Relaxed structures: Nb3Ag on amorphous HfSiO4

The learned potential PET-MAD made the oxide and the electrode by melting and quenching. DFT then relaxed the atoms toward forces of 0.1 eV/Å.

A periodic stack of oxide and electrode (Ag17Hf19Nb51O76Si19), relaxed in r2SCAN:
182
Lattice="10.5 0 0 0 10.5 0 0 0 26.5059" pbc="T T T"
O 5.012 4.415 0.007
Si 3.425 4.783 0.105
O 7.031 5.961 0.212
O 2.926 6.345 0.236
Si 6.132 7.33 0.165
O 3.012 9.012 0.234
Si 2.59 0.079 0.307
Si 6.619 4.388 0.28
O 7.005 8.607 0.56
O 10.278 6.456 0.82
Si 10.024 0.338 0.935
O 6.432 0.903 0.923
O 3.69 0.957 1.074
Si 3.369 7.66 1.11
O 1.187 0.364 1.211
O 4.955 7.35 1.301
O 2.983 4.1 1.511
O 9.315 9.558 1.575
O 7.171 3.775 1.665
Si 5.074 1.008 1.9
O 9.597 1.563 1.911
Hf 7.406 9.72 2.109
O 10.486 3.712 2.4
O 2.647 7.879 2.512
Hf 10.421 5.675 2.63
O 5.269 10.043 2.642
O 4.959 2.152 2.984
Hf 8.485 3.125 2.955
Si 2.916 4.312 3.096
Hf 0.787 1.76 3.153
O 7.592 1.01 3.41
O 1.861 5.492 3.441
O 7.094 8.436 3.639
O 2.395 2.862 3.686
O 8.811 5.004 3.773
O 0.161 7.261 3.906
O 4.227 4.524 4.02
O 0.978 0.212 4.239
O 4.542 7.271 4.385
Hf 2.414 7.408 4.467
Hf 5.015 9.201 4.477
O 9.918 2.327 4.569
O 7.261 3.12 4.798
Si 7.08 1.464 4.881
Hf 4.173 2.474 4.915
O 3.146 9.309 5.01
O 5.586 0.912 5.216
Si 7.346 7.929 5.191
O 6.977 6.35 5.445
Si 10.183 7.473 5.448
O 8.845 8.364 5.577
Hf 4.871 5.653 5.789
O 2.89 1.428 5.915
O 1.001 8.285 5.93
O 8.14 0.988 6.005
Hf 8.36 4.772 5.963
O 6.279 8.848 5.976
Si 9.53 1.837 6.096
O 9.883 6.036 6.104
O 2.967 6.294 6.116
Hf 1.737 10.381 6.079
O 4.544 3.712 6.412
O 0.083 0.875 6.831
O 9.335 3.237 6.902
Ag 5.475 0.231 7.719
Nb 3.214 6.464 8.219
Ag 0.684 8.183 8.409
Ag 8.107 8.758 8.394
Ag 6.846 2.62 8.485
Nb 4.333 4.097 8.565
Nb 6.503 5.697 8.656
Ag 9.396 6.23 8.758
Ag 2.758 9.873 8.811
Ag 5.156 8.302 8.975
Nb 10.219 0.661 9.062
Nb 1.917 2.506 9.235
Nb 9.564 3.366 9.285
Nb 4.317 1.438 9.908
Nb 1.605 5.08 9.992
Nb 7.117 0.3 10.103
Nb 7.171 7.17 10.662
Nb 9.845 9.259 10.68
Nb 2.134 7.622 10.79
Nb 6.457 4.024 10.894
Nb 4.436 5.996 10.9
Nb 1.605 0.596 11.203
Nb 9.317 5.085 11.275
Nb 4.442 9.6 11.408
Nb 8.871 1.724 11.496
Nb 3.383 3.394 11.646
Nb 5.798 1.526 12.169
Nb 0.585 3.034 12.229
Nb 7.387 9.314 12.279
Nb 9.845 7.362 12.537
Nb 1.961 5.742 12.802
Nb 7.17 6.208 13.121
Nb 4.451 7.499 13.242
Nb 2.097 8.89 13.223
Nb 7.918 3.473 13.466
Nb 10.244 10.244 13.482
Nb 2.721 1.131 13.576
Nb 4.85 4.848 13.661
Nb 5.188 9.899 14.125
Nb 7.809 0.828 14.23
Nb 10.062 5.056 14.354
Nb 5.257 2.297 14.573
Nb 2.302 3.543 14.68
Nb 7.915 8.349 14.792
Nb 0.396 7.76 15.085
Nb 10.215 2.377 15.261
Nb 2.556 6.033 15.608
Nb 7.337 4.875 15.666
Nb 1.243 0.189 15.811
Nb 5.288 7.197 15.917
Nb 3.17 8.975 15.888
Nb 9.007 10.04 16.393
Nb 7.342 2.426 16.512
Nb 4.624 4.214 16.479
Nb 6.228 10.44 16.517
Nb 3.886 1.411 16.612
Ag 9.017 6.813 16.879
Nb 0.252 4.619 17.212
Nb 2.202 3.122 17.76
Ag 1.171 7.833 17.806
Ag 10.104 1.74 17.912
Ag 7.173 8.35 18.129
Ag 6.224 5.716 18.244
Ag 3.246 5.941 18.333
Ag 4.398 8.639 18.386
Ag 2.14 10.407 18.438
Ag 5.493 2.636 18.726
Ag 7.62 0.543 18.852
O 9.477 4.941 19.475
O 2.22 2.906 19.981
O 9.151 7.606 20.065
Hf 0.249 3.57 20.242
O 10.143 1.693 20.378
Si 8.677 6.035 20.355
O 7.081 5.84 20.471
O 3.86 4.645 21.076
O 7.66 1.161 21.175
O 5.981 3.183 21.432
Si 2.839 3.478 21.4
Si 9.148 1.645 21.649
Si 9.767 7.727 21.602
Hf 5.676 5.171 21.746
O 0.838 7.993 21.749
O 1.402 4.197 21.948
O 9.373 6.118 21.887
O 9.142 3.262 22.046
Si 6.413 1.774 22.055
O 5.25 0.689 22.215
O 8.92 8.732 22.521
O 3.17 2.455 22.614
O 9.66 0.724 22.827
O 4.54 6.502 22.842
O 6.463 8.241 23.036
O 1.858 10.366 22.992
O 6.906 5.077 23.312
Hf 1.86 8.336 23.398
Hf 3.707 0.673 23.474
O 7.167 2.135 23.507
O 3.885 8.904 23.623
Si 5.075 7.748 23.691
Si 7.853 8.683 23.749
Hf 8.303 3.95 23.833
Hf 1.204 4.369 24.024
O 1.347 6.497 24.208
Hf 0.406 0.631 24.314
O 0.389 2.622 24.316
O 7.538 10.067 24.515
O 9.828 5.049 24.663
O 8.449 7.599 24.799
O 0.516 8.865 24.787
O 4.993 1.049 24.959
O 2.315 0.654 25.341
Hf 6.83 1.184 25.34
O 2.646 4.179 25.346
O 5.361 7.428 25.254
Hf 10.198 6.981 25.425
O 7.342 3.394 25.664
O 9.635 0.659 25.933

A periodic stack of oxide and electrode (Ag17Hf19Nb51O76Si19), relaxed in r2SCAN:
182
Lattice="10.5 0 0 0 10.5 0 0 0 26.8772" pbc="T T T"
O 6.226 1.436 0.01
O 9.226 0.641 0.178
Hf 6.072 3.47 0.18
O 5.528 7.184 0.151
Si 5.41 0.22 0.731
O 4.438 4.696 0.747
O 2.273 8.715 0.816
O 6.447 9.487 0.837
O 0.471 3.931 1.144
O 2.93 2.249 1.212
O 9.348 6.155 1.213
Hf 2.533 0.34 1.296
O 2.446 6.344 1.263
Si 5.941 8.037 1.437
Hf 2.388 4.104 1.459
Si 9.611 0.734 1.768
O 0.711 0.561 1.909
O 6.984 4.224 1.936
Hf 9.236 4.095 2.007
O 4.639 0.433 2.115
O 7.154 7.448 2.248
O 9.072 2.152 2.31
Hf 9.005 7.986 2.415
O 4.642 8.289 2.357
O 8.954 9.922 2.443
Hf 2.604 7.696 2.819
O 4.95 3.16 3.172
O 0.589 7.639 3.193
Si 6.057 4.324 3.313
O 2.166 4.224 3.386
O 2.704 9.704 3.367
O 5.495 5.822 3.512
O 9.516 4.806 3.821
Hf 4.971 9.854 3.932
O 1.407 1.822 4.34
O 6.278 0.704 4.379
O 8.909 7.883 4.392
O 3.373 6.916 4.461
Si 1.959 3.328 4.72
O 6.77 3.842 4.708
Si 4.969 6.705 4.806
Si 10.473 7.807 4.757
O 5.552 8.224 4.918
Hf 5.142 2.259 5.023
Hf 1.932 0.156 5.122
O 3.915 0.474 5.243
Si 10.058 4.992 5.35
O 0.668 9.129 5.327
O 3.347 3.146 5.518
O 0.766 3.958 5.638
O 0.263 6.459 5.587
O 5.458 5.86 6.105
O 8.853 4.865 6.459
Hf 6.822 4.552 6.714
Ag 7.688 0.396 6.827
O 5.911 2.752 6.826
Ag 5.256 9.532 7.32
Ag 10.358 0.089 7.387
Ag 1.991 1.904 7.665
Ag 7.759 8.226 7.819
Ag 2.599 9.5 8.259
Ag 3.877 3.814 8.585
Nb 6.056 1.842 8.79
Nb 9.444 5.266 8.795
Nb 1.954 6.459 8.762
Ag 5.249 7.087 8.877
Nb 0.057 8.094 9.037
Nb 8.893 2.62 9.11
Nb 8.4 10.481 9.609
Ag 6.469 4.62 9.658
Nb 0.866 0.68 9.922
Nb 1.096 3.749 9.885
Nb 3.624 1.184 9.994
Nb 5.671 9.687 10.031
Nb 8.07 7.251 10.402
Nb 3.53 5.622 10.576
Nb 2.73 8.523 11.008
Nb 8.897 4.508 11.277
Nb 0.587 6.262 11.269
Nb 6.816 2.163 11.447
Nb 10.166 9.107 11.396
Nb 4.202 3.165 11.664
Nb 9.631 1.618 11.872
Nb 5.484 7.627 12.004
Nb 7.495 9.721 12.136
Nb 1.396 3.605 12.431
Nb 1.765 0.438 12.537
Nb 4.907 0.45 12.545
Nb 6.299 5.338 12.583
Nb 3.026 6.126 13.117
Nb 8.672 7.014 13.129
Nb 1.04 8.141 13.455
Nb 8.646 3.708 13.773
Nb 3.82 8.976 13.955
Nb 9.596 9.901 14.089
Nb 7.652 1.148 14.203
Nb 5.65 3.352 14.205
Ag 3.185 1.986 14.25
Nb 0.281 5.453 14.316
Nb 0.351 2.035 14.659
Nb 6.741 8.612 14.673
Nb 4.939 6.343 15.05
Nb 2.695 4.424 15.532
Nb 7.746 5.455 15.495
Nb 1.712 10.036 15.482
Nb 5.278 0.748 15.584
Nb 2.248 7.274 15.774
Nb 9.714 7.875 15.849
Nb 7.554 2.559 16.476
Nb 9.758 0.62 16.721
Nb 10.244 3.561 16.663
Nb 4.461 8.992 16.739
Nb 5.21 3.957 16.806
Nb 7.489 9.94 16.853
Ag 2.565 1.916 17.033
Nb 6.509 7.1 17.106
Nb 0.268 5.854 17.187
Ag 3.703 6.178 17.825
Ag 1.123 8.764 17.961
Ag 5.574 1.252 18.254
Ag 8.102 4.936 18.277
Ag 8.919 7.896 18.554
Ag 8.711 2.171 18.985
O 2.171 2.264 20.111
O 4.811 3.384 20.179
O 4.393 0.774 20.396
O 3.221 8.625 20.386
Si 3.723 2.248 20.511
O 7.543 2.761 21.133
O 1.853 6.253 21.168
Si 3.081 7.303 21.249
O 4.505 6.512 21.344
O 9.974 1.793 21.771
Hf 3.901 9.94 21.782
Hf 1.334 1.947 21.891
Hf 5.88 3.367 21.864
O 3.64 2.385 22.223
O 1.888 0.031 22.317
O 5.659 9.134 22.252
O 6.708 5.391 22.363
O 8.076 10.127 22.354
O 1.496 3.927 22.533
Si 1.251 5.515 22.492
Hf 8.226 1.56 22.583
O 10.231 5.934 22.715
Si 5.249 6.046 22.696
O 2.911 8.043 22.769
O 6.143 1.776 23.109
O 4.581 4.604 23.077
Si 7.045 9.109 23.07
O 7.713 7.663 23.315
Hf 8.465 5.821 23.528
O 8.405 3.726 23.847
O 2.293 5.846 23.77
O 3.894 10.444 23.863
Hf 3.189 3.553 24.019
O 4.836 6.991 23.951
O 1.747 1.895 24.068
Si 3.198 7.193 24.221
Hf 1.821 10.19 24.362
O 6.84 9.759 24.626
O 10.392 9.821 24.557
O 8.325 1.406 24.709
Hf 5.346 0.834 24.801
O 4.608 2.66 25.146
Si 8.745 2.908 25.228
O 2.433 8.326 25.174
O 8.906 6.044 25.401
O 10.31 2.854 25.522
Si 1.291 2.321 25.648
Hf 8.777 9.957 25.636
O 5.894 4.984 25.683
O 2.223 3.63 25.842
O 3.401 6.404 25.866
O 1.641 0.819 26.199
O 0.722 6.838 26.286
O 8.019 3.472 26.547
Si 4.834 5.85 26.525
O 4.247 10.482 26.507
Si 9.642 6.78 26.617
Si 2.173 7.356 26.779
O 9.096 8.315 26.829

A periodic stack of oxide and electrode (Ag17Hf19Nb51O76Si19), relaxed in r2SCAN:
182
Lattice="10.5 0 0 0 10.5 0 0 0 27.095" pbc="T T T"
Si 8.786 8.613 0.232
O 1.805 2.967 0.377
O 5.457 7.606 0.384
O 8.382 10.198 0.455
Hf 7.372 3.986 0.637
O 1.164 0.193 0.855
Hf 0.004 4.183 1.034
O 4.192 1.606 1.054
O 2.513 7.712 1.082
O 7.022 1.99 1.517
Si 7.505 0.415 1.596
O 8.609 7.732 1.573
Hf 4.632 8.82 1.658
Hf 2.084 1.574 1.864
O 5.617 4.205 1.945
O 8.683 4.887 1.911
O 6.107 10.162 1.927
O 0.545 6.006 2.282
O 0.32 2.63 2.401
Si 1.919 6.926 2.412
O 3.235 10.038 2.646
Hf 5.183 2.347 2.771
O 8.533 0.345 2.913
O 3.178 6.022 2.901
Hf 9.008 6.543 3.087
O 5.219 7.756 3.213
O 3.22 2.724 3.274
O 1.362 8.258 3.273
Hf 5.095 5.631 3.461
O 7.113 6.195 3.721
O 1.389 0.625 3.795
Si 2.135 9.621 3.771
Hf 10.059 1.913 4.138
O 8.672 8.325 4.131
Si 8.52 9.916 4.282
O 4.845 1.199 4.448
O 8.357 2.886 4.361
O 5.786 3.675 4.4
Hf 6.494 7.877 4.942
O 7.012 9.949 4.875
O 9.588 0.215 5.156
O 0.843 2.951 5.235
O 9.695 5.697 5.246
O 2.703 9.308 5.24
Hf 2.891 2.171 5.308
Si 7.106 3.304 5.305
O 4.917 6.422 5.367
O 2.078 6.476 5.392
Hf 1.168 4.911 6.029
Hf 5.589 0.356 6.121
O 7.473 4.549 6.237
Hf 3.439 7.622 6.216
O 5.152 8.875 6.178
O 6.836 2.035 6.321
O 2.967 3.852 6.335
Si 8.498 5.793 6.385
O 7.631 7.146 6.356
O 3.976 1.338 6.807
Ag 1.321 10.475 6.893
Ag 0.576 7.751 7.622
O 9.063 5.73 7.904
Ag 9.273 9.695 7.919
Nb 7.817 1.556 8.199
Nb 0.038 2.161 8.172
Ag 5.321 6.29 8.187
Nb 3.051 4.134 8.549
Nb 3.786 1.079 8.821
Nb 0.34 5.001 8.849
Ag 6.103 3.732 9.114
Nb 2.56 6.754 9.202
Nb 1.794 9.641 9.507
Nb 4.621 8.829 9.576
Nb 8.033 6.026 9.701
Nb 7.278 8.83 9.936
Nb 1.67 2.123 10.205
Nb 8.774 3.275 10.156
Nb 9.326 0.65 10.296
Nb 6.281 0.901 10.494
Nb 9.949 8.351 10.544
Nb 5.151 6.038 10.936
Nb 4.433 2.954 11.145
Nb 2.488 4.752 11.181
Nb 10.275 5.848 11.376
Nb 3.529 0.222 11.545
Nb 2.438 7.915 11.853
Nb 0.664 0.011 12.05
Nb 6.878 4.287 12.035
Nb 0.043 3.129 12.204
Ag 7.866 7.192 12.271
Nb 5.287 8.673 12.256
Nb 7.981 9.877 12.747
Nb 8.299 2.109 12.941
Nb 5.451 1.38 13.311
Nb 2.326 2.269 13.433
Nb 4.335 4.428 13.541
Nb 1.289 5.339 13.524
Nb 0.092 8.111 13.632
Nb 8.871 5.231 13.979
Nb 2.655 9.978 14.084
Ag 6.099 6.558 14.208
Nb 10.243 0.461 14.517
Nb 3.074 7.135 14.766
Nb 5.458 9.441 14.798
Ag 6.791 3.519 14.947
Nb 7.542 0.806 15.299
Nb 10.097 3.227 15.283
Nb 8.329 8.48 15.36
Nb 2.417 4.231 15.578
Nb 4.254 1.904 15.728
Nb 0.116 6.177 15.927
Nb 0.94 8.867 16.253
Nb 1.633 1.501 16.382
Nb 4.884 5.003 16.387
Ag 7.761 5.671 16.622
Nb 3.503 9.434 16.773
Nb 5.357 7.477 16.903
Ag 9.491 0.213 17.352
Nb 2.648 6.524 17.442
Ag 6.334 2.588 17.573
Ag 6.586 9.985 17.556
Nb 0.757 4.262 17.77
Ag 9.234 7.799 17.94
Nb 3.058 3.335 18.164
Ag 4.387 0.846 18.679
Ag 1.688 10.303 18.781
Ag 4.861 5.672 19.165
Ag 3.957 8.443 19.358
O 0.24 4.585 19.964
O 8.645 6.564 20.323
O 2.832 3.375 20.377
O 8.242 3.925 20.412
O 7.515 9.386 20.391
Si 9.296 5.119 20.652
Si 1.576 4.251 20.95
O 5.352 0.421 21.133
O 5.811 3.291 21.149
O 7.777 1.467 21.209
Si 6.931 0.088 21.297
Hf 4.292 2.129 21.444
Si 7.384 3.022 21.447
O 2.078 5.678 21.502
Hf 7.737 7.83 21.624
O 1.004 3.341 22.178
O 9.71 5.173 22.191
O 6.041 7.056 22.27
O 2.002 8.165 22.355
O 2.377 1.218 22.722
Si 2.136 6.626 22.811
O 7.179 9.853 22.792
O 7.751 3.413 22.98
O 3.49 3.398 23.094
O 9.056 7.529 23.066
Si 1.989 2.723 23.29
O 5.405 1.716 23.396
Hf 2.476 9.784 23.351
Si 9.74 6.121 23.491
O 3.639 6.423 23.462
Si 5.258 6.511 23.579
O 0.855 6.266 23.806
O 4.33 9.513 23.766
O 5.895 4.985 23.856
Hf 5.884 0.01 24.212
Si 7.419 4.314 24.283
O 8.674 5.334 24.503
Hf 4.753 3.228 24.75
O 1.447 2.988 24.774
O 5.705 7.322 24.896
O 1.672 9.577 25.016
O 6.766 3.353 25.455
O 3.83 1.632 25.555
O 3.482 4.318 25.791
Si 1.957 3.866 26.1
O 5.931 0.405 26.18
O 7.745 8.098 26.185
Si 6.461 7.117 26.346
O 0.913 5.017 26.523
O 6.911 5.613 26.673
Si 4.435 0.742 26.76
O 10.288 8.447 26.818
Hf 1.614 9.131 26.951
O 3.708 9.825 27.03
O 9.11 3.346 27.075
